Relaxed structures: Ti2Si

Films of Ti2Si with (100) faces were cut to different thicknesses. Each has the bulk's composition, and bare surfaces. The in-plane lattice was held at the bulk's, and all atoms relaxed.

The (100) surface of Ti2Si (I4/mcm), 6.1 Å film, relaxed in r2SCAN:
12
Lattice="4.9177 0 0 0 6.1349 0 0 0 17.9088" pbc="T T F"
Ti 2.459 0.969 6.689
Ti 0 5.165 6.689
Si 1.229 3.067 7.358
Si 3.688 3.067 7.358
Ti 0 0.946 8.415
Ti 2.459 5.189 8.415
Ti 2.459 2.121 9.494
Ti 0 4.014 9.494
Si 1.229 0 10.551
Si 3.688 0 10.551
Ti 0 2.098 11.22
Ti 2.459 4.037 11.22

The (100) surface of Ti2Si (I4/mcm), 6.1 Å film, relaxed in PBEsol:
12
Lattice="4.9019 0 0 0 6.0856 0 0 0 17.9088" pbc="T T F"
Ti 2.451 0.937 6.731
Ti 0 5.149 6.731
Si 1.225 3.043 7.363
Si 3.676 3.043 7.363
Ti 0 0.947 8.424
Ti 2.451 5.139 8.424
Ti 2.451 2.096 9.485
Ti 0 3.989 9.485
Si 1.225 0 10.546
Si 3.676 0 10.546
Ti 0 2.106 11.178
Ti 2.451 3.979 11.178

The (100) surface of Ti2Si (I4/mcm), 9.1 Å film, relaxed in r2SCAN:
18
Lattice="4.9177 0 0 0 6.1349 0 0 0 20.9516" pbc="T T F"
Ti 2.459 0.986 6.643
Ti 0 5.149 6.643
Si 1.229 3.067 7.385
Si 3.688 3.067 7.385
Ti 0 0.941 8.363
Ti 2.459 5.194 8.363
Ti 2.459 2.119 9.514
Ti 0 4.016 9.514
Si 1.229 0 10.476
Si 3.688 0 10.476
Ti 0 2.119 11.437
Ti 2.459 4.016 11.437
Ti 2.459 0.941 12.589
Ti 0 5.194 12.589
Si 1.229 3.067 13.566
Si 3.688 3.067 13.566
Ti 0 0.986 14.309
Ti 2.459 5.149 14.309

The (100) surface of Ti2Si (I4/mcm), 9.1 Å film, relaxed in PBEsol:
18
Lattice="4.9019 0 0 0 6.0856 0 0 0 20.9516" pbc="T T F"
Ti 2.451 0.951 6.697
Ti 0 5.134 6.697
Si 1.225 3.043 7.406
Si 3.676 3.043 7.406
Ti 0 0.945 8.382
Ti 2.451 5.141 8.382
Ti 2.451 2.105 9.523
Ti 0 3.98 9.523
Si 1.225 0 10.476
Si 3.676 0 10.476
Ti 0 2.105 11.428
Ti 2.451 3.98 11.428
Ti 2.451 0.945 12.57
Ti 0 5.141 12.57
Si 1.225 3.043 13.546
Si 3.676 3.043 13.546
Ti 0 0.951 14.255
Ti 2.451 5.134 14.255

The (100) surface of Ti2Si (I4/mcm), 12.2 Å film, relaxed in r2SCAN:
24
Lattice="4.9177 0 0 0 6.1349 0 0 0 23.9944" pbc="T T F"
Ti 2.459 0.984 6.628
Ti 0 5.151 6.628
Si 1.229 3.067 7.37
Si 3.688 3.067 7.37
Ti 0 0.935 8.352
Ti 2.459 5.199 8.352
Ti 2.459 2.116 9.498
Ti 0 4.019 9.498
Si 1.229 0 10.474
Si 3.688 0 10.474
Ti 0 2.125 11.408
Ti 2.459 4.01 11.408
Ti 2.459 0.942 12.586
Ti 0 5.193 12.586
Si 1.229 3.067 13.521
Si 3.688 3.067 13.521
Ti 0 0.952 14.497
Ti 2.459 5.183 14.497
Ti 2.459 2.132 15.642
Ti 0 4.003 15.642
Si 1.229 0 16.625
Si 3.688 0 16.625
Ti 0 2.084 17.367
Ti 2.459 4.051 17.367

The (100) surface of Ti2Si (I4/mcm), 12.2 Å film, relaxed in PBEsol:
24
Lattice="4.9019 0 0 0 6.0856 0 0 0 23.9944" pbc="T T F"
Ti 2.451 0.948 6.697
Ti 0 5.137 6.697
Si 1.225 3.043 7.4
Si 3.676 3.043 7.4
Ti 0 0.94 8.386
Ti 2.451 5.145 8.386
Ti 2.451 2.104 9.52
Ti 0 3.981 9.52
Si 1.225 0 10.486
Si 3.676 0 10.486
Ti 0 2.108 11.411
Ti 2.451 3.977 11.411
Ti 2.451 0.935 12.583
Ti 0 5.151 12.583
Si 1.225 3.043 13.508
Si 3.676 3.043 13.508
Ti 0 0.938 14.475
Ti 2.451 5.147 14.475
Ti 2.451 2.103 15.609
Ti 0 3.983 15.609
Si 1.225 0 16.594
Si 3.676 0 16.594
Ti 0 2.095 17.297
Ti 2.451 3.991 17.297

The (100) surface of Ti2Si (I4/mcm), 15.2 Å film, relaxed in r2SCAN:
30
Lattice="4.9177 0 0 0 6.1349 0 0 0 27.0373" pbc="T T F"
Ti 2.459 0.983 6.619
Ti 0 5.152 6.619
Si 1.229 3.067 7.358
Si 3.688 3.067 7.358
Ti 0 0.936 8.339
Ti 2.459 5.199 8.339
Ti 2.459 2.115 9.488
Ti 0 4.02 9.488
Si 1.229 0 10.462
Si 3.688 0 10.462
Ti 0 2.129 11.395
Ti 2.459 4.006 11.395
Ti 2.459 0.946 12.572
Ti 0 5.188 12.572
Si 1.229 3.067 13.519
Si 3.688 3.067 13.519
Ti 0 0.946 14.465
Ti 2.459 5.188 14.465
Ti 2.459 2.129 15.642
Ti 0 4.006 15.642
Si 1.229 0 16.575
Si 3.688 0 16.575
Ti 0 2.115 17.549
Ti 2.459 4.02 17.549
Ti 2.459 0.936 18.698
Ti 0 5.199 18.698
Si 1.229 3.067 19.679
Si 3.688 3.067 19.679
Ti 0 0.983 20.419
Ti 2.459 5.152 20.419

The (100) surface of Ti2Si (I4/mcm), 15.2 Å film, relaxed in PBEsol:
30
Lattice="4.9019 0 0 0 6.0856 0 0 0 27.0373" pbc="T T F"
Ti 2.451 0.948 6.7
Ti 0 5.138 6.7
Si 1.225 3.043 7.403
Si 3.676 3.043 7.403
Ti 0 0.94 8.384
Ti 2.451 5.146 8.384
Ti 2.451 2.103 9.523
Ti 0 3.983 9.523
Si 1.225 0 10.487
Si 3.676 0 10.487
Ti 0 2.112 11.411
Ti 2.451 3.973 11.411
Ti 2.451 0.937 12.582
Ti 0 5.148 12.582
Si 1.225 3.043 13.519
Si 3.676 3.043 13.519
Ti 0 0.937 14.455
Ti 2.451 5.148 14.455
Ti 2.451 2.112 15.627
Ti 0 3.973 15.627
Si 1.225 0 16.55
Si 3.676 0 16.55
Ti 0 2.103 17.515
Ti 2.451 3.983 17.515
Ti 2.451 0.94 18.653
Ti 0 5.146 18.653
Si 1.225 3.043 19.635
Si 3.676 3.043 19.635
Ti 0 0.948 20.338
Ti 2.451 5.138 20.338
